Relaxed surfaces of La4Pd6O19 (I23)

Miller indices refer to the conventional cell with roughly a = 9.2 Å. A slab's termination, or an adsorbate's site, needn't be the most stable one. Unless it was free, the lattice is the bulk crystal's, which may come from another functional.

A (211) slab (12 La, 57 O and 18 Pd atoms, net moment 2.7 μB), relaxed in r2SCAN with the first 35 atoms held:
87
Lattice="7.7815 0 0 0 12.7072 0 0 0 26.4289" pbc="T T F"
O 0.813 0 11.164
O 5.572 0.252 11.169
Pd 6.012 2.167 11.264
O 6.001 4.173 11.272
O 6.001 8.534 11.272
O 2.978 8.404 11.488
O 4.42 6.101 11.984
O 4.374 2.181 12.423
Pd 4.363 4.187 12.431
La 6.944 6.354 12.383
O 4.374 10.527 12.423
La 1.756 2.052 12.497
O 1.781 6.354 12.531
La 1.756 10.655 12.497
O 7.013 11.127 12.478
O 7.013 1.833 12.915
Pd 6.012 9.53 13.014
Pd 3.419 7.364 13.098
O 7.767 8.656 13.167
O 0.398 4.303 13.313
O 2.594 0 13.682
La 5.107 0 13.682
O 2.992 3.883 13.807
O 5.174 7.934 13.779
O 5.585 4.521 13.925
O 2.58 8.825 14.099
Pd 6.957 3.177 14.349
Pd 1.769 5.344 14.265
O 5.572 10.405 14.72
O 3.407 6.354 14.832
O 0.384 6.606 14.837
O 0.813 2.181 14.941
Pd 0.825 8.52 14.933
O 0.813 10.527 14.941
O 5.572 2.05 15.157
O 0.752 9.252 7.729
O 0.672 2.228 7.856
O 2.024 12.375 8.342
Pd 1.64 10.524 8.703
O 1.752 4.439 8.899
O 4.49 5.03 8.865
O 7.003 12.687 8.876
La 4.341 0.09 9.147
La 7.102 4.262 9.091
O 4.298 8.252 9.109
La 6.717 8.413 9.068
Pd 0.868 1.013 9.341
Pd 3.428 3.464 9.328
O 5.137 2.406 9.42
O 5.561 10.675 9.607
O 2.626 1.7 9.946
O 7.613 6.424 9.938
La 2.8 6.38 10.012
O 0.4 10.132 10.203
O 2.98 10.91 10.167
O 0.024 2.421 10.43
Pd 4.325 9.529 10.64
Pd 6.98 11.686 10.589
O 2.932 4.07 11.101
O 6.912 12.496 15.688
La 4.372 8.374 16.043
La 1.657 12.629 16.012
La 4.4 4.366 16.098
O 1.883 4.748 16.136
O 6.976 8.563 16.1
Pd 6.928 10.559 16.122
O 7.04 4.129 16.178
O 4.258 0.006 16.321
O 1.854 8.097 16.622
O 2.626 2.173 16.716
Pd 0.921 3.127 16.692
Pd 5.946 1.066 16.852
O 5.344 6.357 16.938
O 2.9 10.476 17.117
La 7.614 6.369 17.161
O 7.773 1.576 17.436
O 5.473 10.2 17.38
O 0.421 10.954 17.582
O 5.013 2.524 17.903
Pd 4.285 11.613 17.913
Pd 1.395 9.402 18.016
Pd 3.224 2.056 18.517
O 5.814 12.668 18.468
O 1.406 3.865 18.562
O 2.764 4.016 18.583
O 3.003 0.159 18.695
O 0.584 8.046 18.904

A (211) slab (12 La, 57 O and 18 Pd atoms, net moment 3.5 μB), relaxed in r2SCAN with the first 29 atoms held:
87
Lattice="7.7815 0 0 0 12.7072 0 0 0 26.1493" pbc="T T F"
O 7.013 6.101 11.488
O 6.968 2.181 11.927
Pd 6.957 4.187 11.935
La 1.756 6.354 11.888
O 6.968 10.527 11.927
La 4.35 2.052 12.001
O 4.374 6.354 12.036
La 4.35 10.655 12.001
O 1.826 11.127 11.983
O 1.826 1.833 12.419
Pd 0.825 9.53 12.518
Pd 6.012 7.364 12.603
O 2.58 8.656 12.672
O 2.992 4.303 12.818
O 5.188 0 13.186
La 7.701 0 13.186
O 5.585 3.883 13.312
O 7.767 7.934 13.284
O 0.398 4.521 13.429
O 5.174 8.825 13.603
Pd 4.363 5.344 13.769
Pd 1.769 3.177 13.854
O 0.384 10.405 14.224
O 6.001 6.354 14.336
O 2.978 6.606 14.341
O 3.407 2.181 14.445
Pd 3.419 8.52 14.437
O 3.407 10.527 14.445
O 0.384 2.05 14.661
O 3.338 9.22 7.224
O 4.671 12.323 7.756
Pd 4.255 10.481 8.193
O 1.874 12.652 8.342
O 4.329 4.456 8.369
O 7.1 5.05 8.376
O 6.872 8.278 8.597
La 1.501 8.449 8.581
La 6.949 0.082 8.673
La 1.87 4.362 8.669
Pd 3.529 0.92 8.769
Pd 6.024 3.468 8.81
O 7.746 2.417 8.899
O 0.387 10.684 9.13
O 5.237 1.684 9.369
La 5.401 6.381 9.513
O 2.396 6.453 9.475
O 3.015 10.112 9.701
O 5.568 10.928 9.659
O 2.616 2.388 9.788
Pd 6.894 9.543 10.145
Pd 1.83 11.682 10.093
O 5.524 4.056 10.592
O 0.442 0.249 10.679
Pd 0.852 2.172 10.74
O 3.443 12.677 10.731
O 0.875 4.174 10.801
O 0.735 8.526 10.786
O 5.527 8.42 10.969
O 1.744 12.486 15.211
La 4.236 12.617 15.54
La 6.991 4.34 15.597
O 4.481 4.751 15.64
La 6.968 8.35 15.612
O 1.786 8.544 15.609
Pd 1.753 10.538 15.628
O 1.861 4.125 15.678
O 6.888 0.044 15.826
O 4.412 8.109 16.099
O 5.231 2.173 16.221
Pd 3.528 3.127 16.197
Pd 0.783 1.072 16.365
O 0.179 6.311 16.431
O 5.532 10.596 16.483
La 2.406 6.354 16.65
O 2.606 1.582 16.95
O 0.312 10.208 16.875
O 3.029 10.824 17.082
O 7.626 2.526 17.411
Pd 6.926 11.626 17.393
Pd 4.298 9.424 17.539
Pd 5.835 2.058 18.022
O 0.676 12.668 17.986
O 4.017 3.866 18.067
O 5.376 4.016 18.086
O 5.957 8.661 18.116
O 5.634 0.156 18.184
O 3.059 8.27 18.378

A (110) slab (8 La, 38 O and 12 Pd atoms, net moment 3.6 μB), relaxed in r2SCAN with the first 20 atoms held:
58
Lattice="7.7815 0 0 -2.5938 7.3365 0 0 0 28.095" pbc="T T F"
O 5.572 1.155 12.089
O 0.813 1.15 12.341
O 2.594 3.668 12.341
La 5.107 3.668 12.341
La 1.756 6.038 12.341
O 4.374 6.186 12.341
O -0.768 5.639 12.593
Pd 6.957 0.583 13.351
O -0.768 2.465 13.921
O 2.992 0.243 14.174
La 1.756 2.483 14.393
O 2.992 6.968 14.391
O 4.374 2.409 14.522
O 0.813 4.927 14.522
Pd -0.825 6.086 14.508
O 5.572 4.706 14.643
O 0.398 0.126 14.812
Pd 4.363 0.668 15.518
Pd 6.012 3 15.518
O 2.58 4.085 16.224
O 5.452 3.94 7.876
O 0.386 3.221 8.099
O -0.841 6.003 8.107
O 2.937 1.069 8.219
O 5.811 1.212 8.156
Pd 4.243 2.489 8.238
La 4.276 5.981 8.427
O 2.942 3.921 8.536
Pd -0.836 4.276 9.101
Pd 0.665 6.707 9.127
O -0.057 0.401 9.862
O 2.486 6.79 9.971
Pd 5.955 1.215 10.146
O 0.737 4.948 10.115
O 4.286 2.333 10.153
La 1.679 2.549 10.271
O 5.562 5.136 10.277
O -0.844 2.875 10.499
O 2.575 0.121 10.759
Pd -1.773 6.754 11.339
O 0.019 3.136 16.345
O 5.991 1.248 16.523
Pd 0.816 4.916 16.517
O -0.817 6.079 16.507
O 2.953 1.515 16.621
La 4.367 6.14 16.59
O 1.806 6.567 16.885
O 5.188 3.753 17.138
Pd 3.44 3.068 17.758
O 0.157 0.229 18.344
La -0.732 2.28 18.435
La 2.471 0.068 18.499
O 0.211 4.819 18.455
O 4.452 1.855 18.883
O 1.78 2.697 18.895
O 3.516 4.687 18.879
Pd 1.743 4.671 19.609
O 1.212 6.246 20.383

A (310) slab (16 La, 76 O and 24 Pd atoms, net moment 11.4 μB), relaxed in r2SCAN with the first 47 atoms held:
116
Lattice="8.9854 0 0 -4.4927 14.2071 0 0 0 28.0199" pbc="T T F"
O 7.416 0.511 11.879
La -1.451 9.442 12
O 0 14.123 12.031
La 5.944 4.677 12.088
O 1.569 0.301 12.51
O 4.825 9.404 12.488
Pd 0 1.486 12.555
O 6.418 7.284 12.834
Pd 0 12.335 12.941
O 4.493 12.341 12.922
O 1.409 2.841 13.006
O 4.493 2.841 13.006
O 7.577 2.841 13.006
O 2.567 7.915 13.044
O -1.926 11.975 12.969
O 0 7.549 13.091
Pd 4.493 7.555 13.072
O 1.926 12.605 13.179
Pd 0 4.197 13.458
O 1.569 5.382 13.503
O 0.332 10.486 13.525
La 5.944 1.006 13.924
O 4.493 5.767 13.981
La 3.042 10.448 14.012
O -1.569 5.172 14.133
O 8.653 0.744 14.337
Pd -1.428 7.104 14.427
Pd 1.428 7.104 14.427
O -0.332 13.463 14.517
O -1.569 9.035 14.721
La 3.042 3.759 14.842
O 4.493 8.44 14.872
La -3.042 13.201 14.93
O 0.332 3.721 15.329
O 1.569 8.825 15.351
Pd 0 10.011 15.396
O 1.926 1.602 15.675
O 2.567 6.292 15.81
O 0 6.658 15.763
Pd 4.493 6.652 15.782
O -1.409 11.366 15.848
O 1.409 11.366 15.848
O 4.493 11.366 15.848
Pd 0 1.872 15.913
O 4.493 1.866 15.932
O 7.06 2.232 15.885
O 6.418 6.923 16.02
O 6.023 2.243 7.787
O 3.874 4.03 7.819
O 0.929 3.052 8.395
Pd 2.179 4.625 8.525
O -0.025 12.381 8.531
Pd 5.573 3.824 8.672
O 2.893 6.359 8.835
O 0.445 5.494 9.076
La 7.319 1.032 9.458
La 1.357 10.37 9.614
O 4.818 1.009 9.723
O 5.621 5.482 9.693
Pd 4.458 7.052 9.677
O 7.103 3.388 9.932
O 3.193 8.623 9.878
O 1.959 13.009 9.971
Pd 0.108 3.804 10.054
O 5.85 8.421 10.113
Pd 0.005 13.333 10.179
O -1.904 13.681 10.216
O 4.477 13.218 10.294
O 2.09 4.141 10.421
O 0.249 8.725 10.508
Pd 4.559 9.807 10.638
O 0.315 1.927 10.67
O -2.904 11.004 10.711
La 1.361 6.723 11.128
O -0.026 11.505 11.103
La 2.982 1.774 11.25
O 2.966 10.848 11.294
O 4.077 6.454 11.472
Pd -3.051 12.764 11.545
O -0.408 4.912 11.632
Pd 3.083 12.787 11.595
O 4.903 4.76 16.313
Pd 0.027 12.734 16.293
O 1.588 13.945 16.33
La 5.967 9.5 16.586
O -0.017 0.081 16.844
La -1.392 4.777 16.787
O -1.575 13.716 16.926
Pd 3.067 1.451 17.253
Pd 5.92 1.457 17.302
O -0.438 9.225 17.274
O 2.934 3.404 17.535
O 4.242 7.816 17.462
La 1.447 7.591 17.556
La 3.014 12.395 17.609
O -0.053 2.725 17.756
O 6.072 3.204 18.146
Pd 4.541 4.394 18.21
O 0.41 5.533 18.32
O 2.062 10.082 18.315
O 0.389 12.376 18.282
O 4.456 0.994 18.54
O 7.049 0.554 18.645
Pd -0.043 0.913 18.672
Pd 0.261 10.447 18.717
O -2.639 10.791 18.707
O 5.79 5.797 18.759
O 1.923 1.218 18.872
Pd 4.14 6.709 19.148
La -1.955 13.114 19.184
O 4.742 13.225 19.234
La 1.366 3.824 19.307
O -1.509 10.67 19.543
O 2.627 7.549 19.733
O 3.622 4.795 19.892
O -0.075 1.852 20.35

A (301) slab (16 La, 76 O and 24 Pd atoms, net moment 9.5 μB), relaxed in r2SCAN with the first 46 atoms held:
116
Lattice="8.9854 0 0 4.4927 14.2071 0 0 0 26.9214" pbc="T T F"
O 0.332 0.519 11.457
La 3.042 1.006 11.495
Pd 8.985 5.748 11.546
O 4.493 5.767 11.552
La 5.944 10.448 11.583
O 1.926 5.51 11.817
Pd 8.985 2.39 11.932
Pd 3.064 7.104 11.998
Pd 5.921 7.104 11.998
Pd 8.985 11.817 12.063
O 10.911 8.697 12.179
La 5.944 3.759 12.413
O 4.493 8.44 12.443
Pd 8.985 8.459 12.45
La 12.027 13.201 12.501
O 9.318 13.689 12.539
O 8.653 4.172 12.674
O 7.06 8.487 12.809
O 7.416 1.714 12.907
O 1.569 2.345 13.118
O 8.985 6.658 13.334
O 4.493 11.366 13.419
O 7.577 11.366 13.419
O 10.394 11.366 13.419
O 4.493 1.866 13.503
O 6.062 6.179 13.72
O 2.924 6.81 13.93
O 2.567 0.037 14.028
O 4.16 4.352 14.163
O 9.318 9.043 14.298
La 3.042 9.53 14.336
Pd 4.493 0.066 14.388
O 8.985 0.084 14.394
La 10.437 4.765 14.424
O 10.911 14.034 14.658
Pd 1.428 1.421 14.839
Pd 7.557 1.421 14.839
Pd 8.985 10.914 14.774
Pd 4.493 6.135 14.905
O 6.418 3.014 15.02
Pd 4.493 2.776 15.291
O 8.985 2.757 15.285
La 7.534 7.518 15.342
La 5.944 12.283 15.254
O 4.825 8.006 15.38
O 8.653 12.696 15.516
O 1.429 3.623 7.925
O 4.446 13.044 7.936
O 7.322 3.866 8.163
O 11.503 11.221 8.444
O 8.61 1.466 8.498
O 8.98 11.398 8.64
O 4.855 6 8.654
Pd 4.413 11.32 8.816
La 7.159 6.067 8.901
La 6.154 1.89 9.009
O 6.344 11.101 9.015
Pd 8.994 3.27 9.157
Pd 4.492 7.869 9.232
Pd 7.526 12.657 9.151
Pd 10.379 12.668 9.152
O 8.996 14.072 9.323
O 1.959 0.064 9.357
Pd 4.536 14.101 9.587
O 9.296 5.169 9.66
La 3.002 4.71 9.81
O 2.742 7.303 9.922
La 10.488 9.479 9.875
O 4.065 9.7 9.903
O 11.559 14.097 9.957
O 6.175 8.06 10.19
O 1.437 2.846 10.537
O 4.544 2.846 10.504
O 4.529 12.267 10.508
O 7.588 2.838 10.565
O 8.963 7.556 10.628
O 10.569 11.83 10.877
O 7.432 12.52 11.065
O 7.044 5.673 11.224
O 8.636 10.042 11.322
O 2.559 2.83 15.63
O 7.43 10.209 15.769
O 10.564 10.886 15.957
O 4.455 0.986 16.154
O 3.099 5.675 16.254
O 5.916 5.67 16.279
O 9.036 5.659 16.322
O 4.53 10.434 16.357
O 1.53 0.542 16.598
O 7.388 1.195 16.795
O 11.555 8.582 16.865
O 4.129 12.98 17.045
La 7.479 3.744 17.063
O 4.806 3.339 17.157
La 10.426 13.369 17.235
Pd 4.522 8.589 17.257
O 6.44 8.433 17.474
O 8.99 8.612 17.464
Pd 4.494 5.209 17.681
Pd 7.528 10.032 17.682
Pd 10.38 10.015 17.655
La 10.633 6.556 17.836
O 6.353 11.58 17.848
Pd 8.958 0.579 17.87
La 2.781 2.14 18.034
Pd 4.426 11.348 18.066
O 8.98 11.254 18.196
O 9.294 2.483 18.259
O 4.109 7.011 18.339
O 11.51 11.416 18.404
O 4.537 0.582 18.568
O 2.854 4.613 18.632
O 5.949 4.927 18.852
O 4.436 9.61 18.921
O 1.373 0.167 19.135
O 7.539 0.218 19.108

A (411) slab (20 La, 95 O and 30 Pd atoms, net moment 11.6 μB), relaxed in r2SCAN with the first 52 atoms held:
145
Lattice="12.7072 0 0 -6.3536 13.478 0 0 0 26.0072" pbc="T T F"
O 4.521 9.168 11.052
O 4.303 6.506 11.169
O 6.354 11.511 11.332
O 2.181 2.437 11.394
Pd 4.187 2.45 11.399
O 10.527 2.437 11.394
Pd 7.364 3.54 11.785
Pd 3.177 7.964 11.834
O -2.302 9.397 11.813
O 0 4.493 12.121
La 0 13.432 12.056
O 2.05 9.516 12.233
O 4.773 13.39 12.166
Pd 9.53 1.021 12.409
O 3.883 4.144 12.351
O 8.825 4.62 12.519
Pd 5.344 5.445 12.458
O 1.833 0.031 12.586
O 6.606 6.933 12.632
La 0 2.074 12.805
O -2.181 6.549 12.848
O 2.181 6.549 12.848
Pd 8.52 6.536 12.844
O 7.934 2.037 12.917
La -4.301 10.967 12.871
O 0 10.952 12.911
La 4.301 10.967 12.871
O 2.302 12.852 13.035
O -0.252 8.264 13.102
O 4.521 1.68 13.169
O -2.05 12.496 13.287
O 6.354 4.023 13.45
Pd -2.167 8.44 13.517
O 4.173 8.427 13.512
O 8.534 8.427 13.512
O 10.405 1.909 13.931
Pd 1.01 9.531 13.903
Pd 3.177 0.476 13.951
La 0 5.944 14.174
O 6.354 10.483 14.239
O 4.773 5.903 14.284
O 2.05 2.028 14.351
Pd 3.177 7.012 14.527
O -2.471 10.134 14.468
O 2.471 10.61 14.637
Pd -1.01 11.435 14.576
O 8.186 6.021 14.704
O 0.252 12.923 14.75
La 6.354 8.064 14.923
O -4.173 12.539 14.966
Pd 2.167 12.526 14.961
O 4.173 12.539 14.966
O 4.835 1.643 7.836
O 1.607 6.227 7.986
O -4.138 10.765 8.094
O 8.306 1.574 8.244
O 0.205 8.535 8.25
La -0.018 1.666 8.349
O 6.452 5.691 8.272
Pd -1.082 7.075 8.311
O -3.184 7.505 8.324
Pd 3.239 2.359 8.431
O -2.864 6.154 8.395
Pd 2.048 8.077 8.548
O 4.04 8.052 8.531
O 2.241 0.641 8.633
O 0.461 5.847 8.618
La 6.414 3.608 8.731
O 6.351 12.418 8.729
O 1.574 3.283 8.801
O 6.091 9.659 8.847
O 10.933 3.223 8.907
La -2.19 12.235 8.926
O 10.667 0.506 9.012
La 2.12 12.563 8.995
O 2.225 10.032 9.064
Pd 4.209 9.844 9.284
O -2.044 10.026 9.386
Pd 9.568 2.029 9.635
Pd 7.365 10.93 9.598
O 4.065 3.631 9.693
La 6.351 7.279 9.845
O 0.066 12.059 9.966
O 8.448 3.572 10.094
O -1.299 7.352 10.219
Pd -2.987 8.455 10.232
O 3.916 11.603 10.221
O 1.85 7.522 10.399
Pd 5.359 12.905 10.355
O -3.918 12.024 10.47
O 0.256 0.931 10.573
O 8.018 9.372 10.593
Pd 2.174 0.5 10.724
O 4.179 0.501 10.7
O 8.537 0.585 10.717
La 0.001 9.571 10.732
La -2.18 4.932 10.847
La 2.1 4.89 10.78
O 6.35 4.95 10.829
O 8.74 6.836 10.878
O 6.101 2.269 10.982
La 4.295 3.479 14.952
La 8.351 3.484 14.954
O 1.536 7.965 14.983
O 0.049 3.624 15.111
O -0.221 0.968 15.216
O 2.325 5.416 15.24
O -1.864 7.672 15.312
O -2.145 5.075 15.487
O -0.068 9.99 15.593
O 4.102 0.859 15.72
O 8.543 0.922 15.691
Pd 10.535 0.944 15.695
O 6.265 2.691 15.983
O 4.003 8.127 15.978
La 6.467 12.221 16.031
Pd 1.107 2.178 16.097
Pd 9.429 6.529 16.188
O -1.584 11.837 16.437
O 10.23 2.702 16.511
O 8.325 8.336 16.491
Pd -1.033 3.985 16.682
Pd -3.22 12.936 16.72
La 6.293 0.636 16.756
O 2.534 3.413 16.796
La -2.353 9.508 16.789
La 1.866 9.472 16.819
O 0.215 5.476 16.967
O 2.167 11.894 16.985
O 1.584 0.563 17.126
O 8.359 5.222 17.111
Pd 2.176 5.363 17.154
O -4.182 11.01 17.272
O 4.596 13.349 17.357
O 4.114 5.707 17.472
O 0.028 2.704 17.637
O 6.021 7.965 17.643
Pd 7.1 9.56 17.624
O -2.254 7.031 17.765
Pd 4.101 7.659 17.835
Pd 4.012 11.509 17.775
O 2.158 7.224 17.877
O 5.89 11.043 18.084
O 3.606 9.62 18.329
O -2.201 13.411 18.266

A (110) slab (16 La, 76 O and 24 Pd atoms, net moment 5.3 μB), relaxed in r2SCAN with the first 50 atoms held:
116
Lattice="7.7815 0 0 -2.5938 14.673 0 0 0 28.5994" pbc="T T F"
O 5.585 3.543 11.955
O 0.398 10.879 11.955
O 5.572 6.298 12.123
O 0.384 13.635 12.123
O 1.781 1.259 12.245
O 0.813 6.077 12.245
O 4.374 8.596 12.245
O 3.407 13.414 12.245
Pd -0.825 4.919 12.259
Pd 1.769 12.256 12.259
La 6.944 1.185 12.374
O 2.992 4.037 12.376
La 1.756 8.521 12.374
O 5.585 11.373 12.376
O 0.398 3.425 12.593
O 2.992 10.762 12.593
O 4.42 1.204 12.846
O -0.768 8.54 12.846
Pd 4.363 3.085 13.416
Pd -0.825 10.422 13.416
O -0.768 5.366 14.174
O 1.826 12.703 14.174
O 0 0 14.426
La 2.513 0 14.426
O 6.001 2.518 14.426
O 4.374 4.818 14.426
La 1.756 4.967 14.426
O 2.594 7.337 14.426
La 5.107 7.337 14.426
O 0.813 9.855 14.426
O -0.813 12.155 14.426
La 4.35 12.303 14.426
O 2.978 2.513 14.678
O 5.572 9.849 14.678
Pd 6.012 4.251 15.436
Pd 0.825 11.588 15.436
O -0.014 3.571 16.006
O 2.58 10.907 16.006
O 4.42 0.767 16.258
O -0.768 8.103 16.258
La 6.944 1.185 16.478
O 5.572 5.862 16.476
La 1.756 8.521 16.478
O 0.384 13.198 16.476
O 1.781 1.259 16.607
Pd 3.419 2.417 16.593
O 0.813 6.077 16.607
O 4.374 8.596 16.607
Pd 6.012 9.754 16.593
O 3.407 13.414 16.607
O 4.456 9.266 7.793
O 1.766 8.723 8.059
O -2.377 13.572 8.126
O 0.646 6.392 8.279
La -0.657 8.765 8.331
La 2.425 10.954 8.339
O 4.043 13.739 8.251
O 0.126 10.921 8.424
Pd 3.445 8.109 8.953
Pd 0.675 0.547 9.206
O 5.138 7.255 9.556
O -0.109 14.604 9.555
O 1.935 4.487 9.949
O 4.467 11.752 9.919
O 0.377 2.207 10.112
Pd 0.85 6.089 10.179
O 2.933 9.519 10.205
La -0.8 12.169 10.226
O 1.859 12.351 10.197
O 3.377 2.432 10.292
O -0.796 5.002 10.294
O 2.627 6.917 10.337
O 6.023 9.745 10.279
Pd 3.545 13.453 10.26
O 5.249 0.511 10.388
O 0.029 7.866 10.41
La 4.275 4.983 10.456
O -2.494 14.207 10.707
Pd 3.424 0.67 11.198
Pd 1.759 3.002 11.227
Pd 6.013 8.001 11.246
Pd 4.379 10.33 11.271
O 2.577 4.195 16.735
O 5.195 11.534 16.708
O 5.173 3.237 16.9
O -0.001 10.572 16.898
Pd -0.823 6.683 17.612
Pd 3.438 11.669 17.583
Pd 1.779 14.025 17.614
Pd 0.816 4.334 17.666
La 4.315 4.926 18.402
O 2.975 7.116 18.383
O 2.917 9.928 18.424
O -2.248 14.465 18.424
O 0.449 2.606 18.535
Pd 1.748 1.19 18.567
O 3.327 2.398 18.572
O -0.814 4.973 18.604
O 5.894 9.767 18.588
La -0.79 12.155 18.563
O 1.807 12.274 18.607
O 5.666 0.427 18.668
O 0.39 7.847 18.71
Pd 4.292 8.558 18.652
O 0.314 14.368 18.866
O 5.557 7.081 18.989
O 1.953 5.005 19.215
O 4.504 12.131 19.249
Pd 1.62 6.788 19.835
Pd 4.057 13.965 19.793
O 0.197 10.726 20.425
La -1.032 8.812 20.543
La 2.521 10.934 20.537
O 4.239 8.999 20.608
O 3.241 13.159 21.231
O 0.775 7.45 21.325
